Relaxed structures: I4/mmm In(101) on Fm-3m Pd(111)

9 cells of In(101) on 13 of Pd(111), with [1-1-1] along [3-41]; the film is strained by +0.1% and −0.5% in the plane and +0.4% along its normal. The learned potential PET-MAD placed the film on the substrate, for up to three pairs of terminations. DFT then relaxed up to 6 Å on each side of the interface, with the rest of the substrate held and the rest of the film rigid, and the same atoms of each slab alone.

The interface (In45Pd78), relaxed in r2SCAN+rVV10:
123
Lattice="-2.7557 9.5462 0 -6.8894 -7.1597 0 0 0 38.4" pbc="T T F"
Pd -6.887 -3.978 7.075
Pd -4.131 -3.978 7.075
Pd -8.265 -1.591 7.075
Pd -5.509 -1.591 7.075
Pd -2.753 -1.591 7.075
Pd -6.887 0.795 7.075
Pd -4.131 0.795 7.075
Pd -1.375 0.795 7.075
Pd -8.265 3.182 7.075
Pd -5.509 3.182 7.075
Pd -2.753 3.182 7.075
Pd -4.131 5.568 7.075
Pd -2.753 7.955 7.075
Pd -6.888 -5.572 9.331
Pd -5.511 -3.185 9.331
Pd -6.888 -0.799 9.331
Pd -4.133 -0.799 9.331
Pd -1.377 -0.799 9.331
Pd -8.266 1.588 9.331
Pd -5.511 1.588 9.331
Pd -2.755 1.588 9.331
Pd -6.888 3.975 9.331
Pd -4.133 3.974 9.331
Pd -1.377 3.975 9.331
Pd -5.511 6.361 9.331
Pd -2.755 6.361 9.331
Pd -5.511 -4.773 11.558
Pd -6.889 -2.387 11.558
Pd -4.134 -2.387 11.558
Pd -8.267 0 11.558
Pd -5.512 0 11.558
Pd -2.756 0 11.558
Pd 0 0 11.558
Pd -6.889 2.387 11.558
Pd -4.134 2.387 11.558
Pd -1.378 2.387 11.558
Pd -5.512 4.773 11.558
Pd -2.756 4.773 11.558
Pd -4.134 7.16 11.558
Pd -4.146 -3.955 13.814
Pd -6.899 -3.946 13.809
Pd -8.274 -1.574 13.787
Pd -5.515 -1.578 13.794
Pd -2.771 -1.584 13.79
Pd -6.886 0.825 13.782
Pd -4.144 0.815 13.806
Pd -1.392 0.823 13.792
Pd -8.275 3.22 13.787
Pd -5.517 3.212 13.818
Pd -2.769 3.207 13.817
Pd -4.146 5.581 13.816
Pd -2.762 7.971 13.776
Pd -6.904 -5.509 16.034
Pd -4.15 -0.775 16.047
Pd -1.404 -0.775 15.989
Pd -6.88 -0.746 15.997
Pd -8.277 1.655 15.981
Pd -2.75 6.392 16.025
Pd -5.509 -3.142 16.089
Pd -2.787 1.625 16.057
Pd -5.523 1.659 16.063
Pd -6.909 4.044 16.072
Pd -4.131 4.017 16.111
Pd -1.385 4.027 16.065
Pd -5.523 6.401 16.076
Pd -0.088 -0.01 18.207
Pd -8.209 0.097 18.211
Pd -6.872 -2.287 18.308
Pd -2.782 -0.038 18.292
Pd -5.513 0.085 18.296
Pd -1.44 2.377 18.304
Pd -6.984 2.492 18.317
Pd -4.065 7.128 18.302
Pd -5.628 -4.736 18.436
Pd -5.52 4.802 18.356
Pd -2.679 4.814 18.429
Pd -4.121 -2.38 18.452
Pd -4.17 2.427 18.455
In -7.561 -3.566 20.502
In -2.372 -1.581 20.521
In -5.578 -1.339 20.52
In -2.669 1.371 20.511
In -5.896 1.604 20.511
In -8.738 2.888 20.503
In -2.289 6.661 20.507
In -4.157 -4.172 20.565
In -4.11 4.182 20.566
In -7.496 -3.775 23.433
In -5.147 -1.37 23.44
In -8.3 -0.536 23.351
In -2.893 0.979 23.426
In -6.089 1.867 23.438
In -9.358 2.576 23.382
In -4.698 7.333 23.392
In -3.757 4.227 23.467
In -7.07 4.963 23.46
In -6.103 -5.037 26.078
In -3.807 -2.651 26.078
In -7.021 -1.855 26.078
In -1.51 -0.264 26.078
In -4.725 0.531 26.078
In -7.94 1.327 26.078
In -2.429 2.918 26.078
In -5.644 3.713 26.078
In -3.347 6.1 26.078
In -5.658 -3.172 28.719
In -3.362 -0.786 28.719
In -6.577 0.01 28.719
In -1.065 1.601 28.719
In -4.28 2.396 28.719
In -7.495 3.192 28.719
In -1.984 4.783 28.719
In -5.199 5.578 28.719
In -2.902 7.965 28.719
In -7.504 -3.686 31.43
In -5.208 -1.3 31.43
In -8.423 -0.504 31.43
In -2.911 1.087 31.43
In -6.126 1.882 31.43
In -9.341 2.678 31.43
In -3.83 4.269 31.43
In -7.045 5.064 31.43
In -4.748 7.451 31.43

The strained slab of I4/mmm In(101) alone (In45), relaxed in r2SCAN+rVV10:
45
Lattice="-2.7557 9.5462 0 -6.8894 -7.1597 0 0 0 24" pbc="T T F"
In -5.64 -3.452 6.69
In -3.343 -1.076 6.686
In -6.564 -0.273 6.689
In -1.045 1.317 6.688
In -4.261 2.102 6.687
In -7.48 2.907 6.687
In -1.968 4.496 6.687
In -5.183 5.283 6.686
In -2.89 7.678 6.687
In -7.405 -3.664 9.385
In -5.108 -1.279 9.384
In -8.326 -0.484 9.385
In -2.809 1.105 9.384
In -6.026 1.901 9.384
In -9.24 2.699 9.385
In -3.731 4.286 9.384
In -6.945 5.084 9.385
In -4.65 7.469 9.384
In -6.066 -5.103 11.988
In -3.77 -2.716 11.988
In -6.985 -1.921 11.988
In -1.473 -0.33 11.988
In -4.688 0.466 11.988
In -7.903 1.261 11.988
In -2.392 2.852 11.988
In -5.607 3.648 11.988
In -3.311 6.035 11.988
In -5.621 -3.238 14.628
In -3.325 -0.851 14.628
In -6.54 -0.056 14.628
In -1.028 1.535 14.628
In -4.243 2.331 14.628
In -7.458 3.126 14.628
In -1.947 4.717 14.628
In -5.162 5.513 14.628
In -2.865 7.899 14.628
In -7.467 -3.752 17.339
In -5.171 -1.365 17.339
In -8.386 -0.57 17.339
In -2.875 1.021 17.339
In -6.09 1.817 17.339
In -9.305 2.612 17.339
In -3.793 4.203 17.339
In -7.008 4.999 17.339
In -4.712 7.386 17.339
